Relaxed structures from a DFT study of the etch step *RhBr + *Br → RhBr2(g) (the Rh is an adatom, and takes Br from the terrace) on Rh(111) with 1.0 Br per nm² on its terrace

They can include metastable forms and reference structures, such as a clean host or a free molecule. Learned potentials proposed many of the starting structures, and made any amorphous part.

A slab (2 Br and 65 Rh atoms), relaxed in r2SCAN+rVV10 with the first 32 atoms held:
67
Lattice="10.7142 0 0 -5.3571 9.2788 0 0 0 22.5" pbc="T T F"
Rh 0 1.546 6
Rh 2.679 1.546 6
Rh 5.357 1.546 6
Rh 8.036 1.546 6
Rh -1.339 3.866 6
Rh 1.339 3.866 6
Rh 4.018 3.866 6
Rh 6.696 3.866 6
Rh -2.679 6.186 6
Rh 0 6.186 6
Rh 2.679 6.186 6
Rh 5.357 6.186 6
Rh -4.018 8.506 6
Rh -1.339 8.506 6
Rh 1.339 8.506 6
Rh 4.018 8.506 6
Rh 1.339 0.773 8.187
Rh 4.018 0.773 8.187
Rh 6.696 0.773 8.187
Rh 9.375 0.773 8.187
Rh 0 3.093 8.187
Rh 2.679 3.093 8.187
Rh 5.357 3.093 8.187
Rh 8.036 3.093 8.187
Rh -1.339 5.413 8.187
Rh 1.339 5.413 8.187
Rh 4.018 5.413 8.187
Rh 6.696 5.413 8.187
Rh -2.679 7.732 8.187
Rh 0 7.732 8.187
Rh 2.679 7.732 8.187
Rh 5.357 7.732 8.187
Rh 0 0.001 10.327
Rh 2.684 0.002 10.333
Rh -1.34 2.325 10.325
Rh 4.014 2.322 10.344
Rh -2.677 4.639 10.329
Rh 2.687 4.634 10.323
Rh 5.349 4.641 10.336
Rh -4.017 6.959 10.33
Rh 4.018 6.951 10.336
Rh -0.003 9.277 10.337
Rh 2.67 9.275 10.329
Rh 1.361 2.316 10.36
Rh 6.678 2.314 10.358
Rh 0.009 4.646 10.35
Rh -1.324 6.966 10.377
Rh 1.335 6.95 10.352
Rh -0.016 1.54 12.485
Rh 2.639 1.557 12.531
Rh 5.394 1.574 12.532
Rh 8.045 1.551 12.488
Rh 1.284 3.819 12.491
Rh -1.362 3.855 12.49
Rh 4.048 3.878 12.547
Rh 6.695 3.876 12.493
Rh -2.699 6.176 12.486
Rh 5.364 6.189 12.497
Rh 2.704 6.263 12.485
Rh -4.05 8.488 12.485
Rh -1.354 8.468 12.518
Rh 1.366 8.518 12.491
Rh 4.023 8.516 12.485
Rh -0.016 6.183 12.579
Rh 2.445 4.799 14.396
Br 4.019 0.754 14.521
Br 0.375 5.969 15.065

A slab (2 Br and 65 Rh atoms), relaxed in r2SCAN+rVV10 with the first 32 atoms held:
67
Lattice="10.7142 0 0 -5.3571 9.2788 0 0 0 22.5" pbc="T T F"
Rh 0 1.546 6
Rh 2.679 1.546 6
Rh 5.357 1.546 6
Rh 8.036 1.546 6
Rh -1.339 3.866 6
Rh 1.339 3.866 6
Rh 4.018 3.866 6
Rh 6.696 3.866 6
Rh -2.679 6.186 6
Rh 0 6.186 6
Rh 2.679 6.186 6
Rh 5.357 6.186 6
Rh -4.018 8.506 6
Rh -1.339 8.506 6
Rh 1.339 8.506 6
Rh 4.018 8.506 6
Rh 1.339 0.773 8.187
Rh 4.018 0.773 8.187
Rh 6.696 0.773 8.187
Rh 9.375 0.773 8.187
Rh 0 3.093 8.187
Rh 2.679 3.093 8.187
Rh 5.357 3.093 8.187
Rh 8.036 3.093 8.187
Rh -1.339 5.413 8.187
Rh 1.339 5.413 8.187
Rh 4.018 5.413 8.187
Rh 6.696 5.413 8.187
Rh -2.679 7.732 8.187
Rh 0 7.732 8.187
Rh 2.679 7.732 8.187
Rh 5.357 7.732 8.187
Rh 0.002 0.002 10.332
Rh 2.679 0 10.334
Rh 1.344 2.322 10.343
Rh 6.693 2.321 10.325
Rh -2.676 4.639 10.329
Rh 2.684 4.635 10.318
Rh 5.352 4.641 10.332
Rh 4.019 6.952 10.337
Rh -0.002 9.277 10.334
Rh 2.676 9.274 10.329
Rh -1.325 2.317 10.358
Rh 3.998 2.315 10.363
Rh 0.009 4.646 10.352
Rh 1.336 6.948 10.351
Rh -4.016 6.973 10.358
Rh -1.323 6.953 10.354
Rh -0.045 1.56 12.522
Rh 2.718 1.558 12.528
Rh 5.367 1.555 12.492
Rh 8.02 1.55 12.487
Rh 1.311 3.85 12.477
Rh -1.366 3.863 12.492
Rh 6.693 3.864 12.489
Rh -2.686 6.174 12.486
Rh 5.36 6.176 12.498
Rh 2.7 6.251 12.484
Rh -4.019 8.457 12.521
Rh -1.318 8.5 12.486
Rh 1.337 8.53 12.492
Rh 3.995 8.501 12.484
Rh 4.07 3.852 12.55
Rh -0.021 6.193 12.585
Rh 2.479 4.781 14.403
Br 1.328 0.752 14.52
Br 0.398 5.942 15.06

A slab (2 Br and 65 Rh atoms, net moment 1.1 μB), relaxed in r2SCAN+rVV10 with the first 32 atoms held:
67
Lattice="10.7142 0 0 -5.3571 9.2788 0 0 0 22.5" pbc="T T F"
Rh 0 1.546 6
Rh 2.679 1.546 6
Rh 5.357 1.546 6
Rh 8.036 1.546 6
Rh -1.339 3.866 6
Rh 1.339 3.866 6
Rh 4.018 3.866 6
Rh 6.696 3.866 6
Rh -2.679 6.186 6
Rh 0 6.186 6
Rh 2.679 6.186 6
Rh 5.357 6.186 6
Rh -4.018 8.506 6
Rh -1.339 8.506 6
Rh 1.339 8.506 6
Rh 4.018 8.506 6
Rh 1.339 0.773 8.187
Rh 4.018 0.773 8.187
Rh 6.696 0.773 8.187
Rh 9.375 0.773 8.187
Rh 0 3.093 8.187
Rh 2.679 3.093 8.187
Rh 5.357 3.093 8.187
Rh 8.036 3.093 8.187
Rh -1.339 5.413 8.187
Rh 1.339 5.413 8.187
Rh 4.018 5.413 8.187
Rh 6.696 5.413 8.187
Rh -2.679 7.732 8.187
Rh 0 7.732 8.187
Rh 2.679 7.732 8.187
Rh 5.357 7.732 8.187
Rh 0.002 0.002 10.336
Rh 2.68 0 10.341
Rh 1.345 2.322 10.346
Rh 6.693 2.32 10.332
Rh -2.676 4.639 10.336
Rh 2.684 4.635 10.326
Rh 5.353 4.641 10.338
Rh 4.019 6.953 10.343
Rh -0.002 9.277 10.342
Rh 2.676 9.275 10.338
Rh -1.325 2.317 10.363
Rh 3.999 2.316 10.368
Rh 0.008 4.647 10.355
Rh 1.336 6.949 10.356
Rh -4.016 6.971 10.365
Rh -1.324 6.953 10.359
Rh 8.02 1.55 12.495
Rh -0.043 1.558 12.525
Rh 2.717 1.558 12.532
Rh 5.367 1.555 12.501
Rh 1.303 3.844 12.481
Rh -1.362 3.863 12.498
Rh 6.694 3.865 12.498
Rh -2.685 6.173 12.494
Rh 5.361 6.175 12.505
Rh 2.7 6.257 12.489
Rh -4.019 8.458 12.527
Rh -1.32 8.5 12.494
Rh 1.339 8.525 12.5
Rh 4 8.501 12.492
Rh 4.078 3.846 12.559
Rh -0.019 6.193 12.59
Rh 2.495 4.765 14.395
Br 1.328 0.752 14.531
Br 0.407 5.935 15.066

A slab (2 Br and 65 Rh atoms), relaxed in r2SCAN+rVV10 with the first 32 atoms held:
67
Lattice="10.7142 0 0 -5.3571 9.2788 0 0 0 22.5" pbc="T T F"
Rh 0 1.546 6
Rh 2.679 1.546 6
Rh 5.357 1.546 6
Rh 8.036 1.546 6
Rh -1.339 3.866 6
Rh 1.339 3.866 6
Rh 4.018 3.866 6
Rh 6.696 3.866 6
Rh -2.679 6.186 6
Rh 0 6.186 6
Rh 2.679 6.186 6
Rh 5.357 6.186 6
Rh -4.018 8.506 6
Rh -1.339 8.506 6
Rh 1.339 8.506 6
Rh 4.018 8.506 6
Rh 1.339 0.773 8.187
Rh 4.018 0.773 8.187
Rh 6.696 0.773 8.187
Rh 9.375 0.773 8.187
Rh 0 3.093 8.187
Rh 2.679 3.093 8.187
Rh 5.357 3.093 8.187
Rh 8.036 3.093 8.187
Rh -1.339 5.413 8.187
Rh 1.339 5.413 8.187
Rh 4.018 5.413 8.187
Rh 6.696 5.413 8.187
Rh -2.679 7.732 8.187
Rh 0 7.732 8.187
Rh 2.679 7.732 8.187
Rh 5.357 7.732 8.187
Rh 0.001 0.007 10.329
Rh 2.686 0.004 10.336
Rh 5.35 0.005 10.335
Rh 8.032 0.009 10.324
Rh -1.336 2.331 10.347
Rh 4.024 2.317 10.322
Rh -2.678 4.638 10.329
Rh 5.364 4.624 10.349
Rh -4.009 6.956 10.341
Rh -1.345 6.956 10.343
Rh 1.334 6.954 10.329
Rh 4.02 6.954 10.324
Rh 1.347 2.328 10.351
Rh 6.687 2.332 10.351
Rh 0.008 4.624 10.366
Rh 2.676 4.628 10.351
Rh -0.014 1.527 12.493
Rh 2.627 1.489 12.485
Rh 8.03 1.513 12.484
Rh -1.333 3.856 12.53
Rh 4.032 3.934 12.485
Rh 6.684 3.859 12.543
Rh -2.678 6.211 12.534
Rh 0.021 6.213 12.477
Rh 2.678 6.212 12.487
Rh 5.335 6.211 12.477
Rh -4.027 8.506 12.486
Rh -1.336 8.508 12.497
Rh 1.338 8.511 12.487
Rh 4.013 8.507 12.482
Rh 5.394 1.513 12.551
Rh 1.332 3.876 12.579
Rh 3.791 2.439 14.39
Br -2.667 4.648 14.552
Br 1.733 3.638 15.06

A slab (2 Br and 65 Rh atoms, net moment 0.8 μB), relaxed in r2SCAN+rVV10 with the first 32 atoms held:
67
Lattice="10.7142 0 0 -5.3571 9.2788 0 0 0 22.5" pbc="T T F"
Rh 0 1.546 6
Rh 2.679 1.546 6
Rh 5.357 1.546 6
Rh 8.036 1.546 6
Rh -1.339 3.866 6
Rh 1.339 3.866 6
Rh 4.018 3.866 6
Rh 6.696 3.866 6
Rh -2.679 6.186 6
Rh 0 6.186 6
Rh 2.679 6.186 6
Rh 5.357 6.186 6
Rh -4.018 8.506 6
Rh -1.339 8.506 6
Rh 1.339 8.506 6
Rh 4.018 8.506 6
Rh 1.339 0.773 8.187
Rh 4.018 0.773 8.187
Rh 6.696 0.773 8.187
Rh 9.375 0.773 8.187
Rh 0 3.093 8.187
Rh 2.679 3.093 8.187
Rh 5.357 3.093 8.187
Rh 8.036 3.093 8.187
Rh -1.339 5.413 8.187
Rh 1.339 5.413 8.187
Rh 4.018 5.413 8.187
Rh 6.696 5.413 8.187
Rh -2.679 7.732 8.187
Rh 0 7.732 8.187
Rh 2.679 7.732 8.187
Rh 5.357 7.732 8.187
Rh 0.001 0.007 10.337
Rh 2.686 0.003 10.342
Rh 5.351 0.004 10.342
Rh 8.033 0.008 10.332
Rh 4.024 2.316 10.329
Rh -2.678 4.637 10.332
Rh -4.009 6.956 10.347
Rh 1.334 6.955 10.336
Rh 4.019 6.954 10.332
Rh -1.336 2.33 10.352
Rh 1.346 2.328 10.355
Rh 6.688 2.331 10.356
Rh 0.008 4.625 10.371
Rh 2.675 4.628 10.355
Rh 5.364 4.624 10.354
Rh -1.344 6.957 10.351
Rh -0.011 1.529 12.5
Rh 2.626 1.49 12.49
Rh 8.032 1.516 12.491
Rh -1.333 3.856 12.533
Rh 4.032 3.936 12.49
Rh 6.686 3.86 12.545
Rh -2.68 6.211 12.54
Rh 0.021 6.212 12.485
Rh 2.68 6.208 12.495
Rh 5.338 6.21 12.484
Rh -4.025 8.505 12.494
Rh -1.336 8.507 12.505
Rh 1.338 8.51 12.498
Rh 4.014 8.506 12.492
Rh 5.399 1.511 12.559
Rh 1.332 3.875 12.582
Rh 3.809 2.431 14.39
Br -2.666 4.65 14.562
Br 1.741 3.635 15.064

A slab (2 Br and 65 Rh atoms, net moment 1.2 μB), relaxed in r2SCAN+rVV10 with the first 32 atoms held:
67
Lattice="10.7142 0 0 -5.3571 9.2788 0 0 0 22.5" pbc="T T F"
Rh 0 1.546 6
Rh 2.679 1.546 6
Rh 5.357 1.546 6
Rh 8.036 1.546 6
Rh -1.339 3.866 6
Rh 1.339 3.866 6
Rh 4.018 3.866 6
Rh 6.696 3.866 6
Rh -2.679 6.186 6
Rh 0 6.186 6
Rh 2.679 6.186 6
Rh 5.357 6.186 6
Rh -4.018 8.506 6
Rh -1.339 8.506 6
Rh 1.339 8.506 6
Rh 4.018 8.506 6
Rh 1.339 0.773 8.187
Rh 4.018 0.773 8.187
Rh 6.696 0.773 8.187
Rh 9.375 0.773 8.187
Rh 0 3.093 8.187
Rh 2.679 3.093 8.187
Rh 5.357 3.093 8.187
Rh 8.036 3.093 8.187
Rh -1.339 5.413 8.187
Rh 1.339 5.413 8.187
Rh 4.018 5.413 8.187
Rh 6.696 5.413 8.187
Rh -2.679 7.732 8.187
Rh 0 7.732 8.187
Rh 2.679 7.732 8.187
Rh 5.357 7.732 8.187
Rh 0.001 0.001 10.335
Rh 2.684 0.001 10.339
Rh 5.355 -0.001 10.342
Rh -1.34 2.324 10.332
Rh 4.015 2.322 10.347
Rh -2.677 4.64 10.337
Rh 2.688 4.635 10.33
Rh 5.351 4.642 10.342
Rh -4.017 6.958 10.34
Rh 4.019 6.951 10.341
Rh 2.671 9.275 10.338
Rh 1.361 2.316 10.366
Rh 6.679 2.314 10.364
Rh 0.008 4.647 10.354
Rh -1.324 6.965 10.383
Rh 1.335 6.951 10.356
Rh -0.015 1.541 12.493
Rh 2.642 1.558 12.533
Rh 5.394 1.572 12.535
Rh 8.046 1.552 12.495
Rh 1.285 3.82 12.495
Rh -1.357 3.855 12.496
Rh 6.696 3.875 12.5
Rh -2.697 6.176 12.495
Rh 5.364 6.19 12.506
Rh 2.703 6.264 12.489
Rh -4.048 8.491 12.495
Rh -1.354 8.469 12.521
Rh 1.364 8.516 12.498
Rh 4.025 8.515 12.495
Rh 4.052 3.874 12.552
Rh -0.018 6.183 12.582
Rh 2.465 4.793 14.397
Br 4.019 0.75 14.529
Br 0.384 5.963 15.068

A molecule (2 Br and 1 Rh atoms, net moment 3 μB), relaxed in r2SCAN+rVV10:
3
pbc="F F F"
Rh -0.009 -0.006 0.002
Br -1.221 1.993 0.134
Br 1.23 -1.988 -0.136

A slab (2 Br and 65 Rh atoms, net moment 1 μB), relaxed in r2SCAN+rVV10 with the first 32 atoms held:
67
Lattice="10.7142 0 0 -5.3571 9.2788 0 0 0 22.5" pbc="T T F"
Rh 0 1.546 6
Rh 2.679 1.546 6
Rh 5.357 1.546 6
Rh 8.036 1.546 6
Rh -1.339 3.866 6
Rh 1.339 3.866 6
Rh 4.018 3.866 6
Rh 6.696 3.866 6
Rh -2.679 6.186 6
Rh 0 6.186 6
Rh 2.679 6.186 6
Rh 5.357 6.186 6
Rh -4.018 8.506 6
Rh -1.339 8.506 6
Rh 1.339 8.506 6
Rh 4.018 8.506 6
Rh 1.339 0.773 8.187
Rh 4.018 0.773 8.187
Rh 6.696 0.773 8.187
Rh 9.375 0.773 8.187
Rh 0 3.093 8.187
Rh 2.679 3.093 8.187
Rh 5.357 3.093 8.187
Rh 8.036 3.093 8.187
Rh -1.339 5.413 8.187
Rh 1.339 5.413 8.187
Rh 4.018 5.413 8.187
Rh 6.696 5.413 8.187
Rh -2.679 7.732 8.187
Rh 0 7.732 8.187
Rh 2.679 7.732 8.187
Rh 5.357 7.732 8.187
Rh -0.002 0.007 10.337
Rh 2.68 0.012 10.345
Rh 8.031 0.002 10.336
Rh 4.02 2.318 10.341
Rh 9.372 2.321 10.34
Rh 5.347 4.631 10.345
Rh 8.031 4.634 10.341
Rh -1.338 6.965 10.34
Rh 1.337 6.961 10.34
Rh 4.012 6.958 10.336
Rh 6.692 6.962 10.332
Rh 5.357 0.012 10.356
Rh 1.341 2.328 10.351
Rh 6.686 2.314 10.355
Rh 0.006 4.635 10.351
Rh 2.672 4.634 10.352
Rh -0.028 1.527 12.497
Rh 2.64 1.507 12.515
Rh 8.042 1.546 12.495
Rh -1.364 3.876 12.5
Rh 4.032 3.918 12.515
Rh 6.696 3.882 12.493
Rh -2.691 6.193 12.493
Rh -0.021 6.203 12.498
Rh 2.681 6.22 12.496
Rh 5.358 6.195 12.493
Rh -4.025 8.499 12.493
Rh -1.354 8.498 12.493
Rh 1.342 8.499 12.496
Rh 4.016 8.506 12.496
Rh 5.371 1.538 12.569
Rh 1.327 3.876 12.578
Rh 3.002 2.904 14.549
Br 5.073 1.726 15.035
Br 0.898 4.066 15.029

A slab (2 Br and 65 Rh atoms, net moment 1.8 μB), relaxed in r2SCAN+rVV10 with the first 32 atoms held:
67
Lattice="10.7142 0 0 -5.3571 9.2788 0 0 0 22.5" pbc="T T F"
Rh 0 1.546 6
Rh 2.679 1.546 6
Rh 5.357 1.546 6
Rh 8.036 1.546 6
Rh -1.339 3.866 6
Rh 1.339 3.866 6
Rh 4.018 3.866 6
Rh 6.696 3.866 6
Rh -2.679 6.186 6
Rh 0 6.186 6
Rh 2.679 6.186 6
Rh 5.357 6.186 6
Rh -4.018 8.506 6
Rh -1.339 8.506 6
Rh 1.339 8.506 6
Rh 4.018 8.506 6
Rh 1.339 0.773 8.187
Rh 4.018 0.773 8.187
Rh 6.696 0.773 8.187
Rh 9.375 0.773 8.187
Rh 0 3.093 8.187
Rh 2.679 3.093 8.187
Rh 5.357 3.093 8.187
Rh 8.036 3.093 8.187
Rh -1.339 5.413 8.187
Rh 1.339 5.413 8.187
Rh 4.018 5.413 8.187
Rh 6.696 5.413 8.187
Rh -2.679 7.732 8.187
Rh 0 7.732 8.187
Rh 2.679 7.732 8.187
Rh 5.357 7.732 8.187
Rh 2.684 0.002 10.333
Rh 8.038 0 10.344
Rh 1.34 2.335 10.348
Rh 4.025 2.318 10.335
Rh 6.704 2.319 10.337
Rh -0.003 4.641 10.337
Rh 2.683 4.649 10.349
Rh 5.364 4.639 10.339
Rh -4.011 6.956 10.336
Rh -1.333 6.954 10.342
Rh 1.338 6.958 10.331
Rh 4.014 6.959 10.345
Rh 10.704 0.004 10.356
Rh -1.338 2.328 10.355
Rh -2.666 4.632 10.361
Rh 0.019 9.269 10.366
Rh 0.023 1.545 12.498
Rh 2.686 1.543 12.492
Rh 5.354 1.551 12.498
Rh 8.037 1.553 12.493
Rh 4.05 3.846 12.502
Rh 1.377 3.859 12.515
Rh 6.693 3.867 12.497
Rh 2.693 6.13 12.518
Rh -2.684 6.2 12.494
Rh -0.029 6.21 12.502
Rh 5.382 6.183 12.491
Rh -4.008 8.509 12.495
Rh -1.354 8.512 12.493
Rh 1.325 8.534 12.536
Rh 4.053 8.512 12.514
Rh -1.35 3.857 12.572
Rh 1.078 5.39 14.572
Br 2.354 7.532 14.69
Br -0.758 3.876 15.002

A slab (2 Br and 65 Rh atoms, net moment 1.8 μB), relaxed in r2SCAN+rVV10 with the first 32 atoms held:
67
Lattice="10.7142 0 0 -5.3571 9.2788 0 0 0 22.5" pbc="T T F"
Rh 0 1.546 6
Rh 2.679 1.546 6
Rh 5.357 1.546 6
Rh 8.036 1.546 6
Rh -1.339 3.866 6
Rh 1.339 3.866 6
Rh 4.018 3.866 6
Rh 6.696 3.866 6
Rh -2.679 6.186 6
Rh 0 6.186 6
Rh 2.679 6.186 6
Rh 5.357 6.186 6
Rh -4.018 8.506 6
Rh -1.339 8.506 6
Rh 1.339 8.506 6
Rh 4.018 8.506 6
Rh 1.339 0.773 8.187
Rh 4.018 0.773 8.187
Rh 6.696 0.773 8.187
Rh 9.375 0.773 8.187
Rh 0 3.093 8.187
Rh 2.679 3.093 8.187
Rh 5.357 3.093 8.187
Rh 8.036 3.093 8.187
Rh -1.339 5.413 8.187
Rh 1.339 5.413 8.187
Rh 4.018 5.413 8.187
Rh 6.696 5.413 8.187
Rh -2.679 7.732 8.187
Rh 0 7.732 8.187
Rh 2.679 7.732 8.187
Rh 5.357 7.732 8.187
Rh 0.002 0.002 10.347
Rh 2.679 0.008 10.347
Rh 1.338 2.321 10.331
Rh 4.018 2.319 10.345
Rh 6.704 2.316 10.337
Rh -2.673 4.634 10.335
Rh 0.009 4.634 10.344
Rh 2.677 4.64 10.331
Rh 5.35 4.635 10.347
Rh -1.332 6.957 10.335
Rh 4.018 6.957 10.347
Rh 0.007 9.274 10.338
Rh 2.684 9.275 10.337
Rh -1.322 2.309 10.367
Rh 1.357 6.949 10.367
Rh 6.688 6.964 10.358
Rh 5.39 1.527 12.504
Rh 8.032 1.547 12.498
Rh 2.729 1.554 12.503
Rh 4.037 3.82 12.502
Rh -1.347 3.877 12.495
Rh 1.315 3.88 12.505
Rh 6.711 3.862 12.491
Rh -2.672 6.182 12.496
Rh -0.014 6.186 12.495
Rh 5.378 6.176 12.507
Rh -3.999 8.492 12.507
Rh -1.328 8.495 12.491
Rh 1.337 8.508 12.498
Rh 4.018 8.506 12.489
Rh -0.017 1.54 12.552
Rh 2.676 6.204 12.552
Rh 2.514 3.193 14.585
Br 0.996 1.305 14.85
Br 3.369 5.456 14.857
